Relaxed surfaces of Cu2MgSnSe4 (I-42m)

Miller indices refer to the conventional cell with roughly a = 5.8 Å, c = 11.4 Å. A slab's termination, or an adsorbate's site, needn't be the most stable one. Unless it was free, the lattice is the bulk crystal's, which may come from another functional.

A (001) slab with O added as an adsorbate (4 Cu, 2 Mg, 1 O, 8 Se and 2 Sn atoms), relaxed in r2SCAN with the first 11 atoms held:
17
Lattice="5.8007 0 0 0 5.8007 0 0 0 25.7425" pbc="T T F"
Cu 0 2.9 7.102
Se 1.604 1.338 7.169
Se 4.197 4.463 7.169
Mg 0 0 8.738
Sn 2.9 2.9 8.764
Se 4.353 1.461 10.338
Se 1.448 4.34 10.338
Cu 2.9 0 11.608
Cu 0 2.9 11.634
Se 1.452 1.44 12.905
Se 4.348 4.361 12.905
Sn 5.765 0.029 14.394
Mg 2.715 3.079 14.588
O 1.175 4.31 15.076
Se 4.666 1.666 16.011
Cu 3.288 0.016 16.612
Se 1.791 4.202 16.879

A (001) slab with O added as an adsorbate (4 Cu, 2 Mg, 1 O, 8 Se and 2 Sn atoms), relaxed in r2SCAN with the first 11 atoms held:
17
Lattice="5.8007 0 0 0 5.8007 0 0 0 25.7425" pbc="T T F"
Cu 0 2.9 7.102
Se 1.604 1.338 7.169
Se 4.197 4.463 7.169
Mg 0 0 8.738
Sn 2.9 2.9 8.764
Se 4.353 1.461 10.338
Se 1.448 4.34 10.338
Cu 2.9 0 11.608
Cu 0 2.9 11.634
Se 1.452 1.44 12.905
Se 4.348 4.361 12.905
Mg 2.799 3.01 14.515
Sn 0.024 5.757 14.48
O 3.947 2.657 15.98
Se 1.203 4.219 16.129
Cu 3.066 5.485 16.347
Se 4.737 1.204 16.525

A (001) slab with O added as an adsorbate (4 Cu, 2 Mg, 1 O, 8 Se and 2 Sn atoms), relaxed in r2SCAN with the first 11 atoms held:
17
Lattice="5.8007 0 0 0 5.8007 0 0 0 25.7425" pbc="T T F"
Cu 0 2.9 7.102
Se 1.604 1.338 7.169
Se 4.197 4.463 7.169
Mg 0 0 8.738
Sn 2.9 2.9 8.764
Se 4.353 1.461 10.338
Se 1.448 4.34 10.338
Cu 2.9 0 11.608
Cu 0 2.9 11.634
Se 1.452 1.44 12.905
Se 4.348 4.361 12.905
O 2.574 1.705 14.266
Sn 5.696 0.104 14.567
Mg 3.261 3.318 14.985
Cu 3.068 0.453 15.887
Se 1.471 4.673 16.201
Se 4.885 1.792 16.344

A (001) slab with O added as an adsorbate (4 Cu, 2 Mg, 1 O, 8 Se and 2 Sn atoms), relaxed in r2SCAN with the first 11 atoms held:
17
Lattice="5.8007 0 0 0 5.8007 0 0 0 25.7425" pbc="T T F"
Cu 0 2.9 7.102
Se 1.604 1.338 7.169
Se 4.197 4.463 7.169
Mg 0 0 8.738
Sn 2.9 2.9 8.764
Se 4.353 1.461 10.338
Se 1.448 4.34 10.338
Cu 2.9 0 11.608
Cu 0 2.9 11.634
Se 1.452 1.44 12.905
Se 4.348 4.361 12.905
Sn 5.776 0.036 14.474
Mg 2.869 2.938 14.496
Se 1.098 4.088 15.987
Se 4.653 1.77 16.142
Cu 2.566 5.526 16.723
O 3.781 0.868 17.371

A (001) slab with S added as an adsorbate (4 Cu, 2 Mg, 1 S, 8 Se and 2 Sn atoms), relaxed in r2SCAN with the first 11 atoms held:
17
Lattice="5.8007 0 0 0 5.8007 0 0 0 25.7425" pbc="T T F"
Cu 0 2.9 7.102
Se 1.604 1.338 7.169
Se 4.197 4.463 7.169
Mg 0 0 8.738
Sn 2.9 2.9 8.764
Se 4.353 1.461 10.338
Se 1.448 4.34 10.338
Cu 2.9 0 11.608
Cu 0 2.9 11.634
Se 1.452 1.44 12.905
Se 4.348 4.361 12.905
Mg 2.769 3.006 14.488
Sn 0.014 5.792 14.482
Se 4.718 1.922 15.857
Se 1.277 4.309 16.141
Cu 2.661 0.009 17.015
S 4.103 1.255 17.877

A (001) slab with S added as an adsorbate (4 Cu, 2 Mg, 1 S, 8 Se and 2 Sn atoms), relaxed in r2SCAN with the first 11 atoms held:
17
Lattice="5.8007 0 0 0 5.8007 0 0 0 25.7425" pbc="T T F"
Cu 0 2.9 7.102
Se 1.604 1.338 7.169
Se 4.197 4.463 7.169
Mg 0 0 8.738
Sn 2.9 2.9 8.764
Se 4.353 1.461 10.338
Se 1.448 4.34 10.338
Cu 2.9 0 11.608
Cu 0 2.9 11.634
Se 1.452 1.44 12.905
Se 4.348 4.361 12.905
Sn 5.69 0.134 14.48
Mg 2.879 2.893 14.507
Se 4.196 1.402 16.031
Cu 4.048 4.867 16.722
S 0.507 5.085 16.719
Se 2.159 3.559 16.885

A (001) slab with S added as an adsorbate (4 Cu, 2 Mg, 1 S, 8 Se and 2 Sn atoms, net moment 0.2 μB), relaxed in r2SCAN with the first 11 atoms held:
17
Lattice="5.8007 0 0 0 5.8007 0 0 0 25.7425" pbc="T T F"
Cu 0 2.9 7.102
Se 1.604 1.338 7.169
Se 4.197 4.463 7.169
Mg 0 0 8.738
Sn 2.9 2.9 8.764
Se 4.353 1.461 10.338
Se 1.448 4.34 10.338
Cu 2.9 0 11.608
Cu 0 2.9 11.634
Se 1.452 1.44 12.905
Se 4.348 4.361 12.905
Sn 0.051 5.793 14.459
Mg 2.892 2.78 14.616
Se 1.344 4.27 16.127
Se 4.674 1.515 16.196
Cu 3.003 5.774 16.424
S 1.712 1.69 16.601

A (001) slab with S added as an adsorbate (4 Cu, 2 Mg, 1 S, 8 Se and 2 Sn atoms), relaxed in r2SCAN with the first 11 atoms held:
17
Lattice="5.8007 0 0 0 5.8007 0 0 0 25.7425" pbc="T T F"
Cu 0 2.9 7.102
Se 1.604 1.338 7.169
Se 4.197 4.463 7.169
Mg 0 0 8.738
Sn 2.9 2.9 8.764
Se 4.353 1.461 10.338
Se 1.448 4.34 10.338
Cu 2.9 0 11.608
Cu 0 2.9 11.634
Se 1.452 1.44 12.905
Se 4.348 4.361 12.905
Sn 5.748 0.078 14.47
Mg 2.855 2.882 14.526
Se 4.47 1.6 16.02
Se 1.568 4.624 16.21
Cu 3.924 5.217 16.765
S 5.63 4.151 17.618

A (001) slab (4 Cu, 2 Mg, 8 Se and 2 Sn atoms), relaxed in r2SCAN with the first 11 atoms held:
16
Lattice="5.8007 0 0 0 5.8007 0 0 0 25.7425" pbc="T T F"
Cu 0 2.9 7.102
Se 1.604 1.338 7.169
Se 4.197 4.463 7.169
Mg 0 0 8.738
Sn 2.9 2.9 8.764
Se 4.353 1.461 10.338
Se 1.448 4.34 10.338
Cu 2.9 0 11.608
Cu 0 2.9 11.634
Se 1.452 1.44 12.905
Se 4.348 4.361 12.905
Sn 0.001 0 14.478
Mg 2.9 2.898 14.503
Se 4.508 1.564 16.071
Se 1.298 4.24 16.073
Cu 2.911 5.794 16.155

A (001) slab (4 Cu, 2 Mg, 8 Se and 2 Sn atoms), relaxed in HSE06+D4 with the first 11 atoms held:
16
Lattice="5.8007 0 0 0 5.8007 0 0 0 25.7425" pbc="T T F"
Cu 0 2.9 7.102
Se 1.604 1.338 7.169
Se 4.197 4.463 7.169
Mg 0 0 8.738
Sn 2.9 2.9 8.764
Se 4.353 1.461 10.338
Se 1.448 4.34 10.338
Cu 2.9 0 11.608
Cu 0 2.9 11.634
Se 1.452 1.44 12.905
Se 4.348 4.361 12.905
Sn 0 0 14.421
Mg 2.9 2.9 14.466
Se 4.528 1.563 15.991
Se 1.273 4.238 15.991
Cu 2.9 0 16.091

A (001) slab with O added as an adsorbate (4 Cu, 2 Mg, 1 O, 8 Se and 2 Sn atoms), relaxed in HSE06+D4 with the first 11 atoms held:
17
Lattice="5.8007 0 0 0 5.8007 0 0 0 25.7425" pbc="T T F"
Cu 0 2.9 7.102
Se 1.604 1.338 7.169
Se 4.197 4.463 7.169
Mg 0 0 8.738
Sn 2.9 2.9 8.764
Se 4.353 1.461 10.338
Se 1.448 4.34 10.338
Cu 2.9 0 11.608
Cu 0 2.9 11.634
Se 1.452 1.44 12.905
Se 4.348 4.361 12.905
Sn 0.052 5.734 14.42
Mg 2.813 2.99 14.479
O 3.977 2.603 15.901
Se 1.201 4.192 16.054
Cu 3.078 5.454 16.309
Se 4.784 1.173 16.437

A (001) slab with O added as an adsorbate (4 Cu, 2 Mg, 1 O, 8 Se and 2 Sn atoms), relaxed in HSE06+D4 with the first 11 atoms held:
17
Lattice="5.8007 0 0 0 5.8007 0 0 0 25.7425" pbc="T T F"
Cu 0 2.9 7.102
Se 1.604 1.338 7.169
Se 4.197 4.463 7.169
Mg 0 0 8.738
Sn 2.9 2.9 8.764
Se 4.353 1.461 10.338
Se 1.448 4.34 10.338
Cu 2.9 0 11.608
Cu 0 2.9 11.634
Se 1.452 1.44 12.905
Se 4.348 4.361 12.905
Sn 5.756 0.04 14.339
Mg 2.706 3.081 14.542
O 1.172 4.34 15.011
Se 4.658 1.643 15.941
Cu 3.277 5.786 16.582
Se 1.743 4.158 16.791
